Relaxed structures: C2/m NiPS3(001) on P63/mmc K3P(10-10)

1 cell of NiPS3(001) on 1 of K3P(10-10), with [100] along [1-210]; the film is strained by −0.7% and −2.7% in the plane and +1.9% along its normal. The learned potential PET-MAD placed the film on the substrate, for up to three pairs of terminations. DFT then relaxed up to 6 Å on each side of the interface, with the rest of the substrate held and the rest of the film rigid, and the same atoms of each slab alone.

The interface (30 K, 16 Ni, 26 P and 48 S atoms), relaxed in r2SCAN+rVV10:
120
Lattice="5.6418 0 0 0 9.967 0 0 0 64" pbc="T T F"
K 2.826 7.478 7.391
K 5.64 0.736 8.919
K 5.637 4.244 8.91
P 5.631 7.471 9.162
P 2.815 2.488 10.54
K 2.814 5.769 10.71
K 2.818 9.175 10.717
K 5.638 2.49 12.21
K 0 7.466 12.375
K 2.821 0.808 13.945
K 2.821 4.175 13.945
P 2.821 7.475 13.945
P 0 2.492 15.573
K 0 5.792 15.573
K 0 9.159 15.573
K 2.821 2.492 17.202
K 2.821 7.475 17.202
K 0 0.808 18.831
K 0 4.175 18.831
P 0 7.475 18.831
P 2.821 2.492 20.459
K 2.821 5.792 20.459
K 2.821 9.159 20.459
K 0 2.492 22.088
K 0 7.475 22.088
K 2.821 0.808 23.717
K 2.821 4.175 23.717
P 2.821 7.475 23.717
P 0 2.492 25.345
K 0 5.792 25.345
K 0 9.159 25.345
K 2.833 2.601 26.901
K 2.798 7.455 27.334
K 5.635 0.898 28.477
K 0.089 4.412 28.785
P 5.598 7.653 28.846
P 2.83 2.632 29.974
K 2.808 9.364 30.85
K 3.135 5.713 31.175
K 5.622 2.244 31.659
S 4.5 0.431 34.127
S 1.672 5.405 34.134
S 4.505 6.972 34.121
S 1.8 8.685 34.092
S 1.708 1.965 34.192
S 4.614 3.742 34.157
P 2.653 3.702 34.617
P 5.486 8.684 34.572
Ni 2.68 0.36 35.722
Ni 5.497 2.058 35.728
Ni 5.485 5.364 35.728
Ni 2.68 7.037 35.695
P 2.683 3.706 36.801
P 5.51 8.684 36.762
S 0.839 0.428 37.224
S 3.658 1.984 37.235
S 3.651 5.428 37.237
S 0.845 6.971 37.21
S 3.554 8.68 37.238
S 0.723 3.706 37.262
S 2.679 0.425 40.544
S 5.5 2 40.544
S 2.749 3.704 40.536
S 5.5 5.408 40.544
S 2.679 6.984 40.544
S 5.569 8.688 40.536
P 0.82 3.704 40.995
P 3.641 8.688 40.995
Ni 0.827 0.379 42.096
Ni 3.648 2.046 42.096
Ni 3.648 5.363 42.096
Ni 0.827 7.029 42.096
P 0.834 3.704 43.196
P 3.655 8.688 43.196
S 4.617 0.425 43.647
S 1.796 2 43.647
S 1.796 5.408 43.647
S 4.617 6.984 43.647
S 4.548 3.704 43.655
S 1.727 8.688 43.655
S 0.819 0.425 46.995
S 3.64 2 46.995
S 0.888 3.704 46.987
S 3.64 5.408 46.995
S 0.819 6.984 46.995
S 3.709 8.688 46.987
P 4.602 3.704 47.446
P 1.781 8.688 47.446
Ni 4.609 0.379 48.546
Ni 1.788 2.046 48.546
Ni 1.788 5.363 48.546
Ni 4.609 7.029 48.546
P 4.616 3.704 49.646
P 1.795 8.688 49.646
S 2.757 0.425 50.097
S 5.578 2 50.097
S 2.688 3.704 50.105
S 5.578 5.408 50.097
S 2.757 6.984 50.097
S 5.508 8.688 50.105
S 4.6 0.425 53.446
S 1.779 2 53.446
S 4.67 3.704 53.438
S 1.779 5.408 53.446
S 4.6 6.984 53.446
S 1.849 8.688 53.438
P 2.741 3.704 53.897
P 5.562 8.688 53.897
Ni 2.748 0.379 54.997
Ni 5.569 2.046 54.997
Ni 5.569 5.363 54.997
Ni 2.748 7.029 54.997
P 2.755 3.704 56.097
P 5.576 8.688 56.097
S 0.896 0.425 56.548
S 3.717 2 56.548
S 3.717 5.408 56.548
S 0.896 6.984 56.548
S 0.827 3.704 56.556
S 3.648 8.688 56.556

The strained slab of C2/m NiPS3(001) alone (16 Ni, 16 P and 48 S atoms), relaxed in r2SCAN+rVV10:
80
Lattice="5.6418 0 0 0 9.967 0 0 0 35.84" pbc="T T F"
S 4.52 0.435 6.702
S 1.699 1.99 6.702
S 4.633 3.705 6.695
S 1.699 5.419 6.702
S 4.519 6.974 6.701
S 1.812 8.689 6.694
P 2.671 3.705 7.17
P 5.493 8.688 7.17
Ni 2.673 0.382 8.246
Ni 5.494 2.044 8.246
Ni 5.494 5.367 8.246
Ni 2.673 7.028 8.246
P 2.679 3.705 9.337
P 5.5 8.688 9.338
S 0.83 0.439 9.795
S 3.651 1.987 9.794
S 0.712 3.705 9.8
S 3.65 5.423 9.794
S 0.83 6.971 9.795
S 3.533 8.689 9.801
S 2.666 0.425 13.144
S 5.487 2.001 13.144
S 2.735 3.705 13.136
S 5.487 5.409 13.144
S 2.666 6.984 13.144
S 5.556 8.688 13.136
P 0.807 3.705 13.595
P 3.628 8.688 13.595
Ni 0.814 0.38 14.695
Ni 3.635 2.046 14.695
Ni 3.635 5.364 14.695
Ni 0.814 7.03 14.695
P 0.821 3.705 15.795
P 3.642 8.688 15.795
S 4.604 0.425 16.246
S 1.783 2.001 16.246
S 1.783 5.409 16.246
S 4.604 6.984 16.246
S 4.535 3.705 16.254
S 1.714 8.688 16.254
S 0.805 0.425 19.594
S 3.626 2.001 19.594
S 0.875 3.705 19.586
S 3.626 5.409 19.594
S 0.805 6.984 19.594
S 3.696 8.688 19.586
P 4.588 3.705 20.045
P 1.767 8.688 20.045
Ni 4.595 0.38 21.145
Ni 1.774 2.046 21.145
Ni 1.774 5.364 21.145
Ni 4.595 7.03 21.145
P 4.603 3.705 22.245
P 1.782 8.688 22.245
S 2.744 0.425 22.697
S 5.565 2.001 22.697
S 2.674 3.705 22.704
S 5.565 5.409 22.697
S 2.744 6.984 22.697
S 5.495 8.688 22.704
S 4.587 0.425 26.045
S 1.766 2.001 26.045
S 4.656 3.705 26.037
S 1.766 5.409 26.045
S 4.587 6.984 26.045
S 1.835 8.688 26.037
P 2.728 3.705 26.496
P 5.549 8.688 26.496
Ni 2.735 0.38 27.596
Ni 5.556 2.046 27.596
Ni 5.556 5.364 27.596
Ni 2.735 7.03 27.596
P 2.742 3.705 28.696
P 5.563 8.688 28.696
S 0.883 0.425 29.147
S 3.704 2.001 29.147
S 3.704 5.409 29.147
S 0.883 6.984 29.147
S 0.814 3.705 29.155
S 3.635 8.688 29.155
